Relaxed crystal structures

CoB (Pnma), relaxed in PBE:
{"group": "Pnma", "cell": {"a": 5.161, "b": 3.063, "c": 3.916}, "sites": [["Co", "4c", 0.1769, 0.25, 0.1274], ["B", "4c", 0.0319, 0.25, 0.624]]}

V5CoB12 (P6/mmm), relaxed in r2SCAN:
{"group": "P6/mmm", "cell": {"a": 2.986, "c": 17.847}, "sites": [["Co", "1a", 0, 0, 0], ["V", "2e", 0, 0, 0.1626], ["V", "2e", 0, 0, 0.331], ["V", "1b", 0, 0, 0.5], ["B", "4h", "1/3", "2/3", 0.0786], ["B", "4h", "1/3", "2/3", 0.2469], ["B", "4h", "1/3", "2/3", 0.4155]]}

V5CoB12 (P6/mmm), relaxed in r2SCAN:
{"group": "P6/mmm", "cell": {"a": 5.158, "c": 6.058}, "sites": [["Co", "1a", 0, 0, 0], ["V", "2c", "1/3", "2/3", 0], ["V", "1b", 0, 0, 0.5], ["V", "2d", "1/3", "2/3", 0.5], ["B", "12n", 0.3332, 0, 0.2499]]}

CoB9N9 (R3m), relaxed in r2SCAN:
{"group": "R3m", "cell": {"a": 2.545, "c": 63.713}, "sites": [["Co", "3a", 0, 0, 0.309], ["B", "3a", 0, 0, 0.008], ["B", "3a", 0, 0, 0.7077], ["B", "3a", 0, 0, 0.4071], ["B", "3a", 0, 0, 0.1065], ["B", "3a", 0, 0, 0.806], ["B", "3a", 0, 0, 0.5054], ["B", "3a", 0, 0, 0.2049], ["B", "3a", 0, 0, 0.9043], ["B", "3a", 0, 0, 0.604], ["N", "3a", 0, 0, 0.6828], ["N", "3a", 0, 0, 0.3824], ["N", "3a", 0, 0, 0.0818], ["N", "3a", 0, 0, 0.7813], ["N", "3a", 0, 0, 0.4807], ["N", "3a", 0, 0, 0.1801], ["N", "3a", 0, 0, 0.8796], ["N", "3a", 0, 0, 0.579], ["N", "3a", 0, 0, 0.2782]]}

MnCoB8 (P21212), relaxed in r2SCAN:
{"group": "P2_12_12", "cell": {"a": 4.647, "b": 5.315, "c": 5.867}, "sites": [["Mn", "2a", 0, 0, 0.1347], ["Co", "2a", 0, 0, 0.6175], ["B", "4c", 0.1479, 0.6233, 0.1221], ["B", "4c", 0.2468, 0.3122, 0.124], ["B", "4c", 0.1496, 0.62, 0.6258], ["B", "4c", 0.2443, 0.3072, 0.6262]]}
